Relaxed crystal structures

BaHo2NiO5 (Immm), relaxed in r2SCAN+U:
{"group": "Immm", "cell": {"a": 3.756, "b": 5.73, "c": 11.287}, "sites": [["Ba", "2a", 0, 0, 0], ["Ho", "4j", 0.5, 0, 0.297], ["Ni", "2c", 0.5, 0.5, 0], ["O", "2d", 0.5, 0, 0.5], ["O", "8l", 0, 0.2398, 0.3497]]}

NiTiTeO6 (P312), relaxed in r2SCAN+U:
{"group": "P312", "cell": {"a": 5.071, "c": 4.427}, "sites": [["Ni", "1a", 0, 0, 0], ["Te", "1d", "1/3", "2/3", 0.5], ["Ti", "1f", "2/3", "1/3", 0.5], ["O", "6l", 0.0053, 0.3552, 0.2651]]}
